Relaxed structures: InP/In0.625Al0.1875Ga0.1875As on InAs0.875P0.125(001)

Each layer is strained to the substrate's lattice, and an alloy is one quasirandom cell.

Bulk In0.625Al0.1875Ga0.1875As, strained in its (001) plane (3 Al, 16 As, 3 Ga and 10 In atoms), relaxed in r2SCAN+rVV10:
32
Lattice="8.5716 0 0 0 8.5716 0 0 0 11.5418" pbc="T T T"
Ga 4.323 4.323 0.736
In 8.532 4.321 0.713
Al 4.319 8.543 0.735
In 8.53 8.533 0.714
As 2.247 4.297 2.076
As 2.247 8.56 2.072
As 6.321 4.383 2.195
As 6.314 8.47 2.191
In 2.228 2.143 3.607
In 6.362 2.142 3.61
In 2.215 6.429 3.604
Al 6.358 6.428 3.608
As 8.472 6.426 4.902
As -0.001 2.142 5.019
As 4.385 6.433 5.133
As 4.309 2.144 5.252
Ga 4.321 4.326 6.508
In 8.536 4.323 6.484
Al 4.316 8.538 6.506
In 8.533 8.531 6.485
As 2.247 4.297 7.848
As 2.246 8.561 7.844
As 6.322 4.38 7.962
As 6.315 8.473 7.958
In 2.225 2.143 9.378
In 6.359 2.141 9.383
In 2.209 6.429 9.374
Ga 6.35 6.427 9.377
As 8.468 6.426 10.677
As 8.569 2.142 10.791
As 4.377 6.433 10.906
As 4.305 2.144 11.02

A superlattice of the two layers (5 Al, 24 As, 4 Ga, 39 In and 24 P atoms), relaxed in r2SCAN:
96
Lattice="8.5715 0 0 0 8.5715 0 0 0 34.3643" pbc="T T T"
In 4.3 4.307 0.738
In 8.555 4.305 0.686
In 4.3 8.549 0.739
In 8.555 8.55 0.686
P 2.13 4.305 2.118
P 2.129 8.55 2.118
P 6.441 4.286 2.154
P 6.442 8.569 2.154
In 2.135 2.142 3.529
In 6.435 2.142 3.57
In 2.135 6.427 3.569
In 6.436 6.427 3.576
P 0.01 2.141 4.979
P 4.275 2.141 4.967
P 0.002 6.427 4.996
P 4.283 6.427 4.983
In 0.003 0.002 6.406
In 4.282 0.002 6.401
In 0.003 4.28 6.406
In 4.283 4.281 6.401
P 2.142 -0.001 7.827
P 6.43 0 7.822
P 2.142 4.284 7.827
P 6.43 4.283 7.822
In 2.137 2.141 9.247
In 6.434 2.141 9.246
In 2.137 6.427 9.247
In 6.434 6.427 9.247
P 0 2.142 10.679
P 4.285 2.142 10.652
P 0.001 6.427 10.683
P 4.284 6.427 10.656
In 0.003 0.002 12.11
In 4.281 0.002 12.07
In 0.003 4.282 12.109
In 4.281 4.282 12.07
P 2.162 0.01 13.518
P 6.409 0.002 13.502
P 2.161 4.275 13.518
P 6.409 4.283 13.503
In 6.389 2.143 14.925
In 2.18 6.427 14.921
In 6.389 6.427 14.917
In 2.183 2.143 14.965
P 8.552 2.142 16.302
P 8.569 6.429 16.267
P 4.284 6.433 16.416
P 4.308 2.141 16.452
Ga 4.297 4.306 17.663
In 8.545 4.3 17.684
Al 4.298 8.557 17.65
In 8.545 8.557 17.689
As 2.259 0.013 19.03
As 2.253 4.275 19.039
As 6.304 4.382 19.116
As 6.297 8.472 19.108
In 6.353 2.14 20.533
In 2.221 6.432 20.531
Al 6.35 6.431 20.527
In 2.238 2.141 20.58
As 8.47 6.429 21.823
As 8.56 2.144 21.955
As 4.388 6.437 22.064
As 4.323 2.145 22.201
Ga 4.326 4.332 23.444
In 8.533 4.329 23.414
Al 4.318 8.537 23.443
In 8.528 8.531 23.416
As 2.249 4.299 24.78
As 2.247 8.562 24.775
As 6.322 4.384 24.899
As 6.313 8.472 24.894
In 2.236 2.144 26.313
In 6.358 2.142 26.317
In 2.219 6.431 26.307
Ga 6.35 6.429 26.312
As 8.471 6.428 27.594
As 0.002 2.145 27.713
As 4.385 6.436 27.85
As 4.311 2.145 27.969
Ga 4.331 4.328 29.23
In 8.532 4.327 29.17
Al 4.327 8.541 29.231
In 8.529 8.532 29.169
As 2.232 4.311 30.545
As 2.232 8.546 30.539
As 6.346 4.385 30.682
As 6.339 8.47 30.676
In 2.182 2.141 32.043
In 6.4 2.14 32.099
In 2.176 6.43 32.096
Al 6.396 6.431 32.099
As 0.018 2.142 33.548
As 4.389 6.429 33.545
As 8.472 6.426 33.471
As 4.275 2.141 33.625
